Relaxed structures: P3121 Te(10-10) on P2/c InTaO4(110)

3 cells of Te(10-10) on 2 of InTaO4(110), with [1-21-3] along [1-10]; the film is strained by +2.1% and −4.4% in the plane and +0.9% along its normal. The learned potential PET-MAD placed the film on the substrate, for up to three pairs of terminations. DFT then relaxed up to 6 Å on each side of the interface, with the rest of the substrate held and the rest of the film rigid, and the same atoms of each slab alone.

The interface (In20O80Ta20Te54), relaxed in r2SCAN+rVV10:
174
Lattice="-0.1122 7.5374 0 -10.3241 0 0 0 0 56" pbc="T T F"
O -8.974 1.103 6.956
O -3.812 1.103 6.956
O -8.515 4.595 7.014
O -3.353 4.595 7.014
In -8.726 6.629 7.595
In -3.564 6.629 7.595
Ta -8.996 2.865 7.678
Ta -3.834 2.865 7.678
O -5.554 3.23 8.098
O -0.392 3.23 8.098
O -6.874 7.229 8.227
O -1.712 7.229 8.227
O -8.117 2.599 9.304
O -2.955 2.599 9.304
O -9.749 6.267 9.403
O -4.587 6.267 9.403
In -6.273 3.436 10.026
In -1.111 3.436 10.026
Ta -6.271 7.185 9.962
Ta -1.109 7.185 9.962
O -5.437 1.384 10.208
O -0.275 1.384 10.208
O -7.209 5.309 10.234
O -2.047 5.309 10.234
O -7.823 0.034 11.007
O -2.661 0.034 11.007
O -9.64 3.963 11.075
O -4.478 3.963 11.075
In -8.837 1.865 11.287
In -3.675 1.865 11.287
Ta -8.861 5.675 11.268
Ta -3.699 5.675 11.268
O -5.333 6.632 11.806
O -0.171 6.632 11.806
O -7.071 2.865 11.971
O -1.909 2.865 11.971
O -8.115 5.548 12.999
O -2.953 5.548 12.999
O -9.806 1.784 13.157
O -4.644 1.784 13.157
Ta -6.284 2.767 13.689
Ta -1.122 2.767 13.689
In -6.34 6.556 13.672
In -1.178 6.556 13.672
O -7.225 0.878 13.914
O -2.063 0.878 13.914
O -5.534 4.492 13.881
O -0.372 4.492 13.881
O -7.925 3.117 14.751
O -2.763 3.117 14.751
O -9.728 7.04 14.784
O -4.566 7.04 14.784
Ta -8.865 1.229 14.976
Ta -3.703 1.229 14.976
In -8.921 4.977 14.992
In -3.759 4.977 14.992
O -5.344 2.212 15.508
O -0.181 2.212 15.508
O -7.147 5.985 15.666
O -1.985 5.985 15.666
O -8.115 1.113 16.708
O -2.953 1.113 16.708
O -9.918 4.886 16.866
O -4.756 4.886 16.866
In -6.34 2.121 17.382
In -1.178 2.121 17.382
Ta -6.397 5.87 17.399
Ta -1.234 5.87 17.399
O -5.534 0.058 17.591
O -0.372 0.058 17.591
O -7.337 3.981 17.623
O -2.175 3.981 17.623
O -9.728 2.606 18.493
O -4.566 2.606 18.493
O -8.037 6.22 18.46
O -2.875 6.22 18.46
In -8.921 0.543 18.702
In -3.759 0.543 18.702
Ta -8.977 4.332 18.685
Ta -3.816 4.332 18.685
O -5.456 5.315 19.218
O -0.294 5.315 19.218
O -7.147 1.551 19.375
O -1.985 1.551 19.375
O -8.201 4.234 20.407
O -3.034 4.227 20.396
O -9.929 0.453 20.591
O -4.776 0.458 20.574
Ta -6.401 1.421 21.108
Ta -1.246 1.416 21.111
In -6.43 5.246 21.083
In -1.261 5.237 21.083
O -5.639 3.146 21.288
O -0.458 3.124 21.296
O -7.447 7.072 21.383
O -2.293 7.069 21.356
O -2.894 1.789 22.147
O -8.044 1.783 22.168
O -9.827 5.708 22.213
O -4.675 5.721 22.182
In -3.847 3.661 22.338
In -8.986 3.655 22.355
Ta -9.105 7.449 22.449
Ta -3.936 7.451 22.437
O -0.366 0.811 22.999
O -5.489 0.874 22.973
O -2.019 4.545 23.015
O -7.159 4.552 23.081
O -8.497 7.426 24.191
O -3.296 7.383 24.159
O -9.726 3.747 24.281
O -4.566 3.864 24.284
Ta -1.139 4.172 24.62
Ta -6.264 4.334 24.69
In -1.352 0.422 24.85
In -6.549 0.617 24.797
O -1.79 2.526 25.272
O -6.815 2.615 25.337
O -6.137 6.172 25.292
O -1.192 5.821 25.495
Te -3.643 2.545 27.43
Te -0.139 0.212 27.497
Te -7.262 5.103 27.537
Te -3.998 5.239 28.34
Te -7.252 0.365 28.38
Te -0.499 2.851 28.487
Te -4.65 0.897 29.434
Te -1.404 5.902 29.362
Te -8.156 3.348 29.489
Te -1.701 1.294 31.298
Te -5.179 3.807 31.305
Te -8.678 6.318 31.323
Te -8.775 1.464 32.299
Te -1.93 3.977 32.299
Te -5.409 6.489 32.299
Te -6.233 2.137 33.348
Te -9.711 4.649 33.348
Te -2.866 7.162 33.348
Te -10.245 0.052 35.209
Te -3.4 2.565 35.209
Te -6.878 5.077 35.209
Te -7.036 0.208 36.203
Te -0.191 2.72 36.203
Te -3.669 5.233 36.203
Te -4.493 0.881 37.252
Te -7.972 3.393 37.252
Te -1.127 5.906 37.252
Te -1.66 1.309 39.114
Te -5.139 3.821 39.114
Te -8.618 6.333 39.114
Te -8.775 1.464 40.107
Te -1.93 3.977 40.107
Te -5.409 6.489 40.107
Te -6.233 2.137 41.156
Te -9.711 4.649 41.156
Te -2.866 7.162 41.156
Te -10.245 0.052 43.018
Te -3.4 2.565 43.018
Te -6.878 5.077 43.018
Te -7.036 0.208 44.012
Te -0.191 2.72 44.012
Te -3.669 5.233 44.012
Te -4.436 0.862 45.033
Te -7.915 3.375 45.033
Te -1.069 5.887 45.033
Te -1.402 1.341 46.985
Te -4.88 3.853 46.985
Te -8.359 6.366 46.985
Te -8.469 1.48 48.088
Te -1.624 3.993 48.088
Te -5.103 6.505 48.088
Te -5.904 2.16 48.997
Te -9.383 4.672 48.997
Te -2.538 7.185 48.997

The strained slab of P3121 Te(10-10) alone (Te54), relaxed in r2SCAN+rVV10:
54
Lattice="-0.1122 7.5374 0 -10.3241 0 0 0 0 35.84" pbc="T T F"
Te -0.23 0.111 7.202
Te -3.709 2.624 7.202
Te -7.188 5.136 7.202
Te -7.316 0.276 8.154
Te -0.471 2.788 8.154
Te -3.95 5.301 8.154
Te -4.655 0.873 9.152
Te -8.134 3.385 9.152
Te -1.289 5.898 9.152
Te -1.655 1.307 11.064
Te -5.134 3.82 11.064
Te -8.613 6.332 11.064
Te -8.704 1.479 12.054
Te -1.859 3.991 12.054
Te -5.337 6.504 12.054
Te -6.161 2.152 13.103
Te -9.64 4.664 13.103
Te -2.795 7.177 13.103
Te -10.174 0.067 14.964
Te -3.328 2.579 14.964
Te -6.807 5.092 14.964
Te -6.965 0.223 15.958
Te -0.119 2.735 15.958
Te -3.598 5.248 15.958
Te -4.422 0.895 17.007
Te -7.901 3.408 17.007
Te -1.055 5.92 17.007
Te -1.589 1.323 18.869
Te -5.068 3.836 18.869
Te -8.546 6.348 18.869
Te -8.704 1.479 19.862
Te -1.859 3.991 19.862
Te -5.337 6.504 19.862
Te -6.161 2.152 20.911
Te -9.64 4.664 20.911
Te -2.795 7.177 20.911
Te -10.174 0.067 22.773
Te -3.328 2.579 22.773
Te -6.807 5.092 22.773
Te -6.965 0.223 23.767
Te -0.119 2.735 23.767
Te -3.598 5.248 23.767
Te -4.365 0.877 24.788
Te -7.843 3.389 24.788
Te -0.998 5.902 24.788
Te -1.33 1.355 26.74
Te -4.809 3.868 26.74
Te -8.288 6.38 26.74
Te -8.398 1.495 27.843
Te -1.553 4.007 27.843
Te -5.032 6.52 27.843
Te -5.833 2.175 28.752
Te -9.312 4.687 28.752
Te -2.466 7.2 28.752
